Computed properties of NaYLuF7 (Amm2)

NaYLuF7 was derived from CsSc2F7 (Cmmm; itself a constructed crystal) by replacing 50% of the Sc by Lu in an ordered pattern, then replacing Sc by Y, then replacing Cs by Na.

How was it computed?
Our DFT code relaxed the cell in r2SCAN, with our DFT code's soft PAW datasets, plane waves to 500 eV, Gaussian smearing of 0.02 eV. That geometry also served for the hybrid HSE06 (our DFT code). A copy was also relaxed with the machine-learned potential PET-MAD-S 1.6+D3(BJ).

Computing times, on virtual CPUs of a shared AMD EPYC server
Method | k-points | One run
r2SCAN (our DFT code) | 4×4×6 | 57 s on 1 CPU
HSE06 (our DFT code) | 3×3×3 | 59 s on 1 CPU
HSE12 (VASP) | 3×3×3 | not given
HSE06+BSE (VASP) | 3×3×4 | not given
PET-MAD-S 1.6+D3(BJ) | n/a | under 1 s on 1 CPU
One run is the wall time to compute the 10-atom cell from scratch, at fixed geometry with those k-points, plus any analysis of its bands, orbitals and charges, which differs between methods. The time of a method with +BSE in its name includes its semilocal bands and screening, but not the run whose gap it borrows.

A machine-learned potential finds that this structure, once disturbed, distorts and gains at least 46 meV per atom.

Where are the atoms?
data_NaYLuF7
_symmetry_space_group_name_H-M 'Amm2'
_symmetry_Int_Tables_number 38
_cell_length_a 4.257
_cell_length_b 6.916
_cell_length_c 11.094
_cell_angle_alpha 90
_cell_angle_beta 90
_cell_angle_gamma 90
loop_
_atom_site_label
_atom_site_fract_x
_atom_site_fract_y
_atom_site_fract_z
F1 0.5 0 0.501
F2 0 0 0.6956
F3 0 0 0.2656
F4 0.5 0.3116 0.3539
F5 0.5 0.1892 0.1393
Lu1 0.5 0 0.6948
Y1 0.5 0 0.3066
Na1 0 0 0.05

What does the calculation predict?
Property | r2SCAN | HSE06 | PET-MAD-S 1.6+D3(BJ)
Band gap (eV) | 6.15 | 8.11 | n/a
Formation energy (eV/atom) | −4.061 | n/a | −4.089
Volume per atom (Å³) | 16.33 | n/a | 16.05
Harmonic-mean electron mass (m_e) | 0.632 | n/a | n/a

In r2SCAN the gap is nearly direct; the valence edge is mainly Lu f.

What is known of its stability?
At 0 K, r2SCAN finds it unstable, with imaginary vibration at the zone centre (down to 101i cm⁻¹).